Relaxed crystal structures

Tl2MnF5·H2O (Cmcm), relaxed in r2SCAN+U+rVV10:
{"group": "Cmcm", "cell": {"a": 9.339, "b": 7.717, "c": 8.392}, "sites": [["Tl", "8g", 0.2111, 0.2932, 0.25], ["Mn", "4a", 0, 0, 0], ["O", "4c", 0, 0.5429, 0.25], ["H", "8f", 0, 0.3813, 0.6564], ["F", "4c", 0, -0.005, 0.25], ["F", "8e", 0.1987, 0, 0], ["F", "8f", 0, 0.2432, 0.0052]]}

TlMnZrF7 (Cmcm), relaxed in r2SCAN+U+rVV10:
{"group": "Cmcm", "cell": {"a": 6.653, "b": 10.872, "c": 8.267}, "sites": [["Tl", "4a", 0, 0, 0], ["Zr", "4c", 0, 0.3088, 0.25], ["Mn", "4c", 0, 0.6922, 0.25], ["F", "4c", 0, 0.496, 0.25], ["F", "8g", 0.3026, 0.3591, 0.25], ["F", "8g", 0.1831, 0.1506, 0.25], ["F", "8f", 0, 0.2988, 0.0056]]}

MnPtF6 (R-3), relaxed in r2SCAN+U+rVV10:
{"group": "R-3", "cell": {"a": 4.967, "c": 14.245}, "sites": [["Mn", "3a", 0, 0, 0], ["Pt", "3b", 0, 0, 0.5], ["F", "18f", 0.3309, 0.3487, 0.0861]]}

MnPtF6 (R-3), relaxed in r2SCAN+U:
{"group": "R-3", "cell": {"a": 5.081, "c": 14.203}, "sites": [["Mn", "3a", 0, 0, 0], ["Pt", "3b", 0, 0, 0.5], ["F", "18f", 0.3179, 0.3485, 0.0861]]}

MnGaF5 (C2/c), relaxed in r2SCAN+U+rVV10:
{"group": "C2/c", "cell": {"a": 8.557, "b": 6.192, "c": 7.382, "beta": 115.67}, "sites": [["Ga", "4a", 0, 0, 0], ["Mn", "4e", 0, 0.538, 0.25], ["F", "4e", 0, 0.9125, 0.25], ["F", "8f", 0.0256, 0.7023, 0.9699], ["F", "8f", 0.2372, 0.0398, 0.1281]]}

Be2MnF6 (C2/c), relaxed in r2SCAN+U+rVV10:
{"group": "C2/c", "cell": {"a": 9.666, "b": 8.921, "c": 5.118, "beta": 108.78}, "sites": [["Mn", "4e", 0, 0.8777, 0.25], ["Be", "8f", 0.2984, 0.0798, 0.2754], ["F", "8f", 0.1263, 0.0673, 0.1643], ["F", "8f", 0.346, 0.2429, 0.3163], ["F", "8f", 0.3542, 0.0103, 0.0478]]}

Be2MnF6 (C2/c), relaxed in r2SCAN+U+rVV10:
{"group": "I2/a", "cell": {"a": 8.973, "b": 4.428, "c": 10.662, "beta": 82.33}, "sites": [["Mn", "4e", 0.25, 0.9125, 0], ["Be", "8f", 0.024, 0.3605, 0.1724], ["F", "8f", 0.9683, 0.2097, 0.305], ["F", "8f", 0.1817, 0.2503, 0.1242], ["F", "8f", 0.9139, 0.2805, 0.0804]]}

Be2MnF6 (C2/c), relaxed in r2SCAN+U:
{"group": "C2/c", "cell": {"a": 9.706, "b": 9.009, "c": 5.148, "beta": 108.54}, "sites": [["Mn", "4e", 0, 0.8779, 0.25], ["Be", "8f", 0.2977, 0.079, 0.2703], ["F", "8f", 0.1262, 0.0661, 0.1612], ["F", "8f", 0.3463, 0.2404, 0.3071], ["F", "8f", 0.3525, 0.0071, 0.0448]]}

BeMnF4 (Cmm2), relaxed in r2SCAN+U+rVV10:
{"group": "Cmm2", "cell": {"a": 5.462, "b": 6.568, "c": 3.549}, "sites": [["Be", "2a", 0, 0, 0], ["Mn", "2b", 0, 0.5, 0.3224], ["F", "4d", 0.2577, 0, 0.8067], ["F", "4e", 0, 0.191, 0.2561]]}
